Relaxed structures: FePt6Ni

Biaxial strain was applied to FePt6Ni in the (001) plane. Positive strain is tensile. The atoms and the rest of the lattice relaxed, so that the only stress is the imposed one.

FePt6Ni (P4/mmm), +1.5% biaxial strain in the (001) plane, spin-polarized, relaxed in PBEsol (VASP):
{"group": "P4/mmm", "cell": {"a": 5.513, "c": 7.521}, "sites": [["Fe", "1a", 0, 0, 0], ["Fe", "1d", 0.5, 0.5, 0.5], ["Ni", "1b", 0, 0, 0.5], ["Ni", "1c", 0.5, 0.5, 0], ["Pt", "2e", 0, 0.5, 0.5], ["Pt", "2f", 0, 0.5, 0], ["Pt", "8r", 0.25, 0.25, 0.2497]]}

FePt6Ni (P4/mmm), +3% biaxial strain in the (001) plane, spin-polarized, relaxed in PBEsol (VASP):
{"group": "P4/mmm", "cell": {"a": 5.595, "c": 7.376}, "sites": [["Fe", "1a", 0, 0, 0], ["Fe", "1d", 0.5, 0.5, 0.5], ["Ni", "1b", 0, 0, 0.5], ["Ni", "1c", 0.5, 0.5, 0], ["Pt", "2e", 0, 0.5, 0.5], ["Pt", "2f", 0, 0.5, 0], ["Pt", "8r", 0.2499, 0.2499, 0.2497]]}

FePt6Ni (P4/mmm), +4.5% biaxial strain in the (001) plane, spin-polarized, relaxed in PBEsol (VASP):
{"group": "P4/mmm", "cell": {"a": 5.676, "c": 7.22}, "sites": [["Fe", "1a", 0, 0, 0], ["Fe", "1d", 0.5, 0.5, 0.5], ["Ni", "1b", 0, 0, 0.5], ["Ni", "1c", 0.5, 0.5, 0], ["Pt", "2e", 0, 0.5, 0.5], ["Pt", "2f", 0, 0.5, 0], ["Pt", "8r", 0.2498, 0.2498, 0.2497]]}

FePt6Ni (P4/mmm), +4.5% biaxial strain in the (001) plane, other dimensions held, spin-polarized, relaxed in PBEsol (VASP):
{"group": "P4/mmm", "cell": {"a": 5.676, "c": 7.663}, "sites": [["Fe", "1a", 0, 0, 0], ["Fe", "1d", 0.5, 0.5, 0.5], ["Ni", "1b", 0, 0, 0.5], ["Ni", "1c", 0.5, 0.5, 0], ["Pt", "2e", 0, 0.5, 0.5], ["Pt", "2f", 0, 0.5, 0], ["Pt", "8r", 0.2499, 0.2499, 0.2495]]}
